Relaxed crystal structures

Cu4CrSe4 (I-42m), relaxed in r2SCAN:
{"group": "I-42m", "cell": {"a": 5.577, "c": 11.236}, "sites": [["Cr", "2a", 0, 0, 0], ["Cu", "4c", 0, 0.5, 0], ["Cu", "4e", 0, 0, 0.2459], ["Se", "8i", 0.2504, 0.2504, 0.1251]]}
